Relaxed crystal structures

Cs2MgZn2Te4 (Ibam), relaxed in r2SCAN:
{"group": "Ibam", "cell": {"a": 6.498, "b": 12.986, "c": 15.528}, "sites": [["Mg", "4a", 0, 0, 0.25], ["Zn", "8g", 0, 0.2643, 0.25], ["Cs", "8j", 0.2327, 0.378, 0], ["Te", "16k", 0.2328, 0.136, 0.15]]}

Zn3Rh2SnO8 (C2/m), relaxed in r2SCAN:
{"group": "I2/m", "cell": {"a": 6.06, "b": 6.089, "c": 8.569, "beta": 88.68}, "sites": [["Sn", "2a", 0, 0, 0], ["Zn", "2d", 0.5, 0, 0], ["Rh", "4e", 0.25, 0.25, 0.25], ["Zn", "4i", 0.7358, 0, 0.3799], ["O", "8j", 0.2447, 0.2337, 0.01], ["O", "4i", 0.0193, 0, 0.244], ["O", "4i", 0.4777, 0, 0.2422]]}

Zn3Rh2TiO8 (C2/m), relaxed in r2SCAN:
{"group": "I2/m", "cell": {"a": 5.987, "b": 6.077, "c": 8.344, "beta": 92.13}, "sites": [["Ti", "2a", 0, 0, 0], ["Zn", "2d", 0.5, 0, 0], ["Rh", "4e", 0.25, 0.25, 0.25], ["Zn", "4i", 0.7445, 0, 0.3804], ["O", "8j", 0.2341, 0.2279, 0.0039], ["O", "4i", 0.016, 0, 0.2419], ["O", "4i", 0.4754, 0, 0.2409]]}

Zn3Rh2GeO8 (C2/m), relaxed in r2SCAN:
{"group": "I2/m", "cell": {"a": 5.985, "b": 5.995, "c": 8.378, "beta": 89.07}, "sites": [["Ge", "2a", 0, 0, 0], ["Zn", "2d", 0.5, 0, 0], ["Rh", "4e", 0.25, 0.25, 0.25], ["Zn", "4i", 0.7333, 0, 0.3785], ["O", "8j", 0.2281, 0.2232, 0.0065], ["O", "4i", 0.0152, 0, 0.232], ["O", "4i", 0.4777, 0, 0.2402]]}

NaLiZnTe2 (P3m1), relaxed in r2SCAN:
{"group": "P3m1", "cell": {"a": 4.465, "c": 7.606}, "sites": [["Na", "1a", 0, 0, 0], ["Te", "1b", "1/3", "2/3", 0.2882], ["Te", "1c", "2/3", "1/3", 0.7649], ["Zn", "1c", "2/3", "1/3", 0.4201], ["Li", "1b", "1/3", "2/3", 0.6625]]}

Cs2Zn2BeTe4 (Ibam), relaxed in r2SCAN:
{"group": "Ibam", "cell": {"a": 6.359, "b": 12.321, "c": 15.417}, "sites": [["Be", "4a", 0, 0, 0.25], ["Zn", "8g", 0, 0.2732, 0.25], ["Cs", "8j", 0.2233, 0.3728, 0], ["Te", "16k", 0.2158, 0.1224, 0.1558]]}

SrZnOTe (P63mc), relaxed in HSEsol:
{"group": "P6_3mc", "cell": {"a": 4.142, "c": 12.268}, "sites": [["Sr", "2b", "1/3", "2/3", 0], ["Zn", "2a", 0, 0, 0.1995], ["O", "2a", 0, 0, 0.0463], ["Te", "2b", "1/3", "2/3", 0.2889]]}
